Relaxed structures: Fm-3m PbSe(100) on R-3m RbLaS2(10-14)

2 cells of PbSe(100) on 1 of RbLaS2(10-14), with [011] along [1-210]; the film is strained by +4.5% and −1.1% in the plane and −0.3% along its normal. The learned potential PET-MAD placed the film on the substrate, for up to three pairs of terminations. DFT then relaxed up to 6 Å on each side of the interface, with the rest of the substrate held and the rest of the film rigid, and the same atoms of each slab alone.

The interface (6 La, 16 Pb, 6 Rb, 12 S and 16 Se atoms), relaxed in r2SCAN+rVV10:
56
Lattice="4.2953 0 0 0 9.0807 0 0 0 53.76" pbc="T T F"
S 0.002 1.538 6.793
Rb 2.152 7.984 6.809
La 2.146 3.347 7.091
S 0.001 5.352 7.139
S 2.147 3.536 9.88
Rb 0.001 0.945 10.041
La 4.293 5.535 10.008
S 2.145 7.466 10.213
S 0 5.57 12.931
Rb 2.148 2.986 13.136
La 2.148 7.526 13.136
S 0 0.402 13.341
S 2.148 7.601 16.047
La 0 0.477 16.252
Rb 0 5.017 16.252
S 2.148 2.433 16.457
S 0.008 0.541 19.141
Rb 2.16 7.024 19.346
La 2.156 2.498 19.375
S 0.01 4.442 19.575
S 2.164 2.558 22.299
Rb 0.019 9.044 22.38
La 0.016 4.527 22.493
S 2.165 6.459 22.617
Se 0.025 4.437 25.529
Pb 2.171 6.709 25.493
Pb 2.172 2.11 25.611
Se 0.025 8.992 25.642
Se 2.177 2.171 28.56
Pb 0.03 4.486 28.642
Se 2.177 6.689 28.637
Pb 0.031 8.968 28.611
Pb 2.178 2.171 31.684
Se 0.031 4.441 31.684
Pb 2.178 6.711 31.684
Se 0.031 8.981 31.684
Se 2.178 2.171 34.748
Pb 0.031 4.441 34.748
Se 2.178 6.711 34.748
Pb 0.031 8.981 34.748
Pb 2.178 2.171 37.812
Se 0.031 4.441 37.812
Pb 2.178 6.711 37.812
Se 0.031 8.981 37.812
Se 2.178 2.171 40.875
Pb 0.031 4.441 40.875
Se 2.178 6.711 40.875
Pb 0.031 8.981 40.875
Pb 2.174 2.166 44.087
Se 0.025 4.428 44.069
Pb 2.174 6.707 44.087
Se 0.025 8.969 44.069
Pb 0.024 4.462 46.929
Pb 0.024 9.002 46.929
Se 2.174 2.16 46.965
Se 2.174 6.7 46.965

The strained slab of Fm-3m PbSe(100) alone (16 Pb and 16 Se atoms), relaxed in r2SCAN+rVV10:
32
Lattice="4.2953 0 0 0 9.0807 0 0 0 34.56" pbc="T T F"
Se 0.041 0.026 6.601
Pb 2.186 2.019 6.624
Se 0.041 4.571 6.596
Pb 2.186 6.558 6.619
Se 2.187 2.237 9.495
Pb 0.039 4.454 9.495
Se 2.188 6.775 9.492
Pb 0.039 8.996 9.495
Pb 2.188 2.169 12.684
Se 0.041 4.439 12.684
Pb 2.188 6.709 12.684
Se 0.041 8.98 12.684
Se 2.188 2.169 15.747
Pb 0.041 4.439 15.747
Se 2.188 6.709 15.747
Pb 0.041 8.98 15.747
Pb 2.188 2.169 18.811
Se 0.041 4.439 18.811
Pb 2.188 6.709 18.811
Se 0.041 8.98 18.811
Se 2.188 2.169 21.875
Pb 0.041 4.439 21.875
Se 2.188 6.709 21.875
Pb 0.041 8.98 21.875
Pb 2.184 2.165 25.086
Se 0.035 4.427 25.069
Pb 2.184 6.705 25.086
Se 0.035 8.967 25.069
Pb 0.034 4.46 27.928
Pb 0.034 9 27.928
Se 2.184 2.158 27.964
Se 2.184 6.699 27.964
